Relaxed structures: P3121 BeF2(10-11) on Pm-3m ScF3(110)

3 cells of BeF2(10-11) on 4 of ScF3(110), with [2-1-1-3] along [1-11]; the film is strained by +1.7% and +0.9% in the plane and −0.3% along its normal. The learned potential PET-MAD placed the film on the substrate, for up to three pairs of terminations. DFT then relaxed up to 6 Å on each side of the interface, with the rest of the substrate held and the rest of the film rigid, and the same atoms of each slab alone.

The interface (54 Be, 192 F and 28 Sc atoms), relaxed in r2SCAN+rVV10:
274
Lattice="4.0316 5.7015 0 -12.0947 5.7015 0 0 0 51.84" pbc="T T F"
F 0 0.717 6.597
F -8.063 6.419 6.597
F -4.032 6.419 6.597
F 0 6.419 6.597
Sc 0.005 0.013 8.285
F -10.074 5.467 8.315
F -6.043 5.467 8.315
F -2.011 5.467 8.315
F 2.02 5.467 8.315
Sc -8.058 5.714 8.285
Sc -4.026 5.714 8.285
Sc 0.005 5.714 8.285
F -8.064 4.084 9.516
F -4.032 4.084 9.516
F -0.001 4.084 9.516
F -8.064 9.786 9.516
F 0.001 1.382 9.69
F -8.062 7.084 9.69
F -4.03 7.084 9.69
F 0.001 7.084 9.69
F -6.045 2.85 11.102
Sc -4.029 2.854 11.076
F -2.013 2.85 11.102
Sc 0.003 2.854 11.076
F -10.076 8.552 11.102
Sc -8.06 8.555 11.076
F -6.045 8.552 11.102
Sc -4.029 8.555 11.076
F 0 1.425 12.493
F -8.063 4.276 12.493
F -4.032 4.276 12.493
F 0 4.276 12.493
F -8.063 7.127 12.493
F -4.032 7.127 12.493
F 0 7.127 12.493
F -8.063 9.978 12.493
Sc 0 0 13.918
F -10.079 5.701 13.918
Sc -8.063 5.702 13.918
F -6.047 5.702 13.918
Sc -4.032 5.702 13.918
F -2.016 5.702 13.918
Sc 0 5.701 13.918
F 2.016 5.702 13.918
F 0 1.425 15.343
F -8.063 4.276 15.343
F -4.032 4.276 15.343
F 0 4.276 15.343
F -8.063 7.127 15.343
F -4.032 7.127 15.343
F 0 7.127 15.343
F -8.063 9.978 15.343
F -6.047 2.851 16.769
Sc -4.032 2.851 16.769
F -2.016 2.851 16.769
Sc 0 2.851 16.769
F 2.016 2.851 16.769
Sc -8.063 8.552 16.769
F -6.047 8.552 16.769
Sc -4.032 8.552 16.769
F 0 1.425 18.194
F -8.063 4.276 18.194
F -4.032 4.276 18.194
F 0 4.276 18.194
F -8.063 7.127 18.194
F -4.032 7.127 18.194
F 0 7.127 18.194
F -8.063 9.978 18.194
Sc 0 0 19.62
F -10.079 5.701 19.62
Sc -8.063 5.702 19.62
F -6.047 5.702 19.62
Sc -4.032 5.702 19.62
F -2.016 5.702 19.62
Sc 0 5.701 19.62
F 2.016 5.702 19.62
F 0 1.425 21.045
F -8.063 4.276 21.045
F -4.032 4.276 21.045
F 0 4.276 21.045
F -8.063 7.127 21.045
F -4.032 7.127 21.045
F 0 7.127 21.045
F -8.063 9.978 21.045
Sc 0.012 2.805 22.438
Sc -4.036 2.911 22.438
F 2.017 2.933 22.441
F -6.04 2.962 22.415
F -1.995 2.756 22.464
F -6.062 8.483 22.5
Sc -4.021 8.523 22.487
Sc -8.055 8.555 22.514
F 0.138 1.351 23.849
F -3.829 7.027 23.788
F -0.22 7.158 23.824
F -3.859 4.199 23.897
F -8.189 4.252 23.859
F -0.015 4.07 24.024
F -8.221 7.149 23.951
F -8.052 9.939 24.063
F -6.043 5.558 24.775
Sc -0.02 5.717 25.05
F 2.002 5.873 25.02
Sc -7.957 5.635 25.286
Sc -4.088 5.696 25.345
F -10.023 5.43 25.434
F -1.993 5.587 25.377
Sc -12.019 5.787 25.376
F -4.574 7.125 26.419
F 0.828 1.696 26.492
F -7.57 4.187 26.616
F -4.374 4.079 26.715
F -7.524 6.939 26.816
F 0.029 6.141 26.938
F 3.276 5.245 27.181
Be -10.486 7.398 27.859
F -9.181 8.235 28.003
F -6.779 9.19 28.027
Be -7.217 3.891 28.085
F -0.993 4.038 28.059
Be -7.64 7.881 28.055
F -1.72 1.608 28.191
Be -4.459 4.458 28.223
F -3.433 5.641 28.19
F -10.151 5.919 28.181
Be -0.296 5.41 28.271
F -2.777 8.121 28.339
Be 2.492 5.776 28.42
F -5.971 4.76 28.509
F 1.122 5.119 28.778
F 0.624 2.27 28.88
Be -0.848 2.701 28.855
F -8.488 4.206 28.907
Be -5.963 10.235 28.867
F -1.182 6.365 29.043
Be -2.692 6.73 28.973
F -7.236 7.209 29.409
F -4.001 3.557 29.451
F 3.235 5.559 29.741
F -1.228 2.842 30.33
F -6.448 10.332 30.339
F -3.314 6.622 30.365
Be -6.964 7.112 30.946
Be -4.159 3.433 31.018
Be 2.703 5.313 31.199
F -10.133 7.013 31.2
F -0.716 5.12 31.252
F -3.537 8.927 31.257
F 2.213 3.852 31.381
F -7.398 5.703 31.401
F -5.489 7.352 31.402
F -0.489 7.669 31.397
F -5.306 4.338 31.532
Be -10.679 5.597 31.54
Be -3.936 7.461 31.479
Be -1.339 3.745 31.571
F 1.533 6.234 31.621
F -7.883 8.117 31.686
F -2.871 3.857 31.804
Be -6.81 4.382 31.919
Be 0.009 6.304 31.933
Be -9.412 8.181 31.931
F 3.962 5.651 32.014
F -0.54 3.148 32.764
F -9.947 5.049 32.764
F -3.228 6.949 32.764
F -7.028 4.255 33.45
F -0.309 6.156 33.45
F -9.716 8.056 33.45
F -4.131 2.794 34.347
Be -0.764 2.964 34.287
F 2.588 4.695 34.347
Be -10.171 4.864 34.287
F -6.819 6.595 34.347
Be -3.451 6.765 34.287
F -1.24 1.512 34.561
F -3.928 5.313 34.561
F -6.616 9.114 34.561
Be 2.096 3.255 34.673
Be -7.311 5.156 34.673
Be -0.592 7.056 34.673
F -1.863 3.927 34.784
F -11.27 5.827 34.784
F -4.551 7.728 34.784
F 0.576 3.268 34.998
F -8.831 5.168 34.998
F -2.111 7.069 34.998
Be -3.389 3.953 35.059
Be 3.33 5.854 35.059
Be -6.077 7.754 35.059
F -6.556 4.596 35.897
F 0.163 6.496 35.897
F -9.244 8.397 35.897
F -3.637 3.803 36.583
F 3.082 5.703 36.583
F -6.325 7.604 36.583
Be -6.779 4.412 37.42
Be -0.06 6.312 37.42
Be -9.467 8.213 37.42
F -0.74 2.341 37.48
F -3.428 6.143 37.48
F -6.115 9.944 37.48
F -0.537 4.86 37.694
F -9.944 6.76 37.694
F -3.225 8.661 37.694
Be -1.232 0.902 37.806
Be -3.92 4.703 37.806
Be -6.608 8.504 37.806
F 1.528 3.474 37.917
F -7.879 5.374 37.917
F -1.16 7.275 37.917
F -5.44 4.716 38.131
F 1.28 6.616 38.131
F -8.127 8.517 38.131
Be 0.002 3.5 38.192
Be -9.405 5.401 38.192
Be -2.686 7.301 38.192
F -0.477 0.342 39.03
F -3.165 4.143 39.03
F -5.853 7.944 39.03
F -0.246 3.35 39.716
F -9.653 5.25 39.716
F -2.934 7.151 39.716
Be -3.4 3.924 40.544
Be 3.319 5.824 40.544
Be -6.088 7.725 40.544
F -6.789 3.793 40.556
F -0.069 5.694 40.556
F -9.476 7.594 40.556
F -3.841 2.472 40.785
F 2.878 4.372 40.785
F -6.529 6.273 40.785
Be -0.523 4.267 40.923
Be -9.93 6.167 40.923
Be -3.21 8.068 40.923
F -1.811 1.061 41.081
F -4.498 4.862 41.081
F -7.186 8.663 41.081
F -2.054 4.242 41.292
Be -6.039 4.912 41.332
F -11.46 6.143 41.292
Be 0.681 6.813 41.332
F -4.741 8.043 41.292
Be -8.726 8.713 41.332
F 0.255 3.768 42.156
F -9.152 5.669 42.156
F -2.433 7.569 42.156
F -6.349 4.733 42.815
F 0.371 6.633 42.815
F -9.036 8.534 42.815
F -3.497 3.283 43.65
F 3.223 5.184 43.65
F -6.184 7.084 43.65
Be 0.079 3.471 43.667
Be -9.328 5.372 43.667
Be -2.609 7.272 43.667
F -0.414 1.985 43.756
F -3.102 5.786 43.756
F -5.789 9.587 43.756
Be 0.084 0.604 43.906
Be -2.604 4.405 43.906
Be -5.291 8.206 43.906
F -1.146 4.286 44.203
Be -6.502 5.557 44.17
F -10.553 6.187 44.203
Be 0.218 7.457 44.17
F -3.834 8.087 44.203
Be -9.19 9.358 44.17
F 1.347 3.677 44.447
F -8.06 5.578 44.447
F -1.341 7.478 44.447
F -5.614 5.165 45.224
F 1.105 7.066 45.224
F -8.302 8.966 45.224

The strained slab of P3121 BeF2(10-11) alone (54 Be and 108 F atoms), relaxed in r2SCAN+rVV10:
162
Lattice="4.0316 5.7015 0 -12.0947 5.7015 0 0 0 32" pbc="T T F"
F -4.688 3.158 7.056
F 2.216 4.988 7.054
F -7.065 6.801 7.079
F -1.36 1.751 7.803
F -4.071 5.582 7.814
F -6.762 9.311 7.797
F -10.589 6.185 8.037
Be -4.632 4.13 8.105
F -1.097 4.316 8.061
Be 2.156 5.976 8.084
Be -7.216 7.813 8.078
F -3.767 8.154 8.066
Be -7.461 3.881 8.337
Be -10.164 7.588 8.314
Be -0.741 5.734 8.355
F 0.827 2.844 8.517
F -8.632 4.77 8.475
Be -0.743 2.88 8.583
F 0.616 6.207 8.61
F -1.88 6.647 8.55
Be -3.447 6.71 8.592
F -8.783 7.988 8.552
Be -6.167 10.458 8.566
F -6.139 4.377 8.71
F -3.849 3.669 9.422
F 2.888 5.566 9.441
F -6.505 7.472 9.462
F -1.103 2.806 10.09
F -3.823 6.628 10.096
F -6.494 10.401 10.084
Be -4.122 3.438 10.904
F -0.772 5.147 10.943
Be 2.6 5.333 10.919
F -10.19 7.043 10.943
Be -6.807 7.242 10.936
F -3.484 8.959 10.956
F 2.121 3.864 11.171
F -7.281 5.775 11.19
F -0.553 7.668 11.17
Be -1.314 3.715 11.316
Be -10.724 5.607 11.315
Be -4.015 7.526 11.33
F -5.243 4.352 11.454
F 1.482 6.255 11.458
F -7.936 8.163 11.452
F -2.811 3.767 11.681
Be -6.76 4.416 11.697
F 3.908 5.653 11.699
Be -0.036 6.316 11.696
F -5.507 7.571 11.726
Be -9.454 8.212 11.694
F -0.546 3.149 12.527
F -9.953 5.049 12.527
F -3.234 6.95 12.527
F -7.034 4.256 13.213
F -0.315 6.157 13.213
F -9.722 8.057 13.213
Be -0.77 2.964 14.05
Be -10.177 4.865 14.05
Be -3.457 6.765 14.05
F -4.137 2.795 14.11
F 2.582 4.695 14.11
F -6.825 6.596 14.11
F -1.246 1.512 14.324
F -3.934 5.313 14.324
F -6.622 9.114 14.324
Be 2.09 3.256 14.435
Be -7.317 5.156 14.435
Be -0.598 7.057 14.435
F -1.869 3.927 14.547
F -11.276 5.828 14.547
F -4.557 7.728 14.547
F 0.57 3.269 14.761
Be -3.395 3.954 14.822
F -8.837 5.169 14.761
Be 3.324 5.854 14.822
F -2.117 7.07 14.761
Be -6.083 7.755 14.822
F -6.562 4.597 15.66
F 0.157 6.497 15.66
F -9.25 8.398 15.66
F -3.643 3.803 16.346
F 3.076 5.704 16.346
F -6.331 7.604 16.346
F -0.746 2.342 17.243
Be -6.785 4.412 17.183
F -3.433 6.143 17.243
Be -0.066 6.313 17.183
Be -9.473 8.213 17.183
F -6.121 9.944 17.243
F -0.543 4.86 17.457
F -9.95 6.761 17.457
F -3.231 8.662 17.457
Be -1.238 0.903 17.569
Be -3.926 4.704 17.569
Be -6.614 8.505 17.569
F 1.522 3.474 17.68
F -7.885 5.375 17.68
F -1.166 7.275 17.68
F -5.445 4.716 17.894
F 1.274 6.617 17.894
F -8.133 8.517 17.894
Be -0.004 3.501 17.955
Be -9.411 5.401 17.955
Be -2.692 7.302 17.955
F -0.483 0.343 18.793
F -3.171 4.144 18.793
F -5.859 7.945 18.793
F -0.252 3.35 19.479
F -9.659 5.251 19.479
F -2.94 7.151 19.479
F -6.795 3.794 20.319
Be -3.406 3.924 20.307
F -0.075 5.694 20.319
Be 3.313 5.825 20.307
F -9.482 7.595 20.319
Be -6.094 7.726 20.307
F -3.847 2.472 20.548
F 2.872 4.373 20.548
F -6.535 6.273 20.548
Be -0.529 4.267 20.686
Be -9.936 6.168 20.686
Be -3.216 8.068 20.686
F -1.817 1.061 20.844
F -4.504 4.862 20.844
F -7.192 8.663 20.844
F -2.059 4.243 21.055
Be -6.045 4.913 21.095
F -11.466 6.143 21.055
Be 0.675 6.814 21.095
F -4.747 8.044 21.055
Be -8.732 8.714 21.095
F 0.249 3.769 21.919
F -9.158 5.669 21.919
F -2.439 7.57 21.919
F -6.355 4.733 22.578
F 0.365 6.634 22.578
F -9.042 8.534 22.578
F -3.503 3.284 23.413
Be 0.073 3.472 23.43
F 3.217 5.184 23.413
Be -9.334 5.372 23.43
F -6.19 7.085 23.413
Be -2.615 7.273 23.43
F -0.42 1.985 23.519
F -3.108 5.786 23.519
F -5.795 9.587 23.519
Be 0.078 0.605 23.669
Be -2.61 4.406 23.669
Be -5.297 8.207 23.669
Be -6.508 5.557 23.933
Be 0.212 7.458 23.933
Be -9.195 9.358 23.933
F -1.152 4.287 23.966
F -10.559 6.187 23.966
F -3.84 8.088 23.966
F 1.341 3.678 24.21
F -8.066 5.578 24.21
F -1.347 7.479 24.21
F -5.62 5.166 24.987
F 1.099 7.066 24.987
F -8.308 8.967 24.987
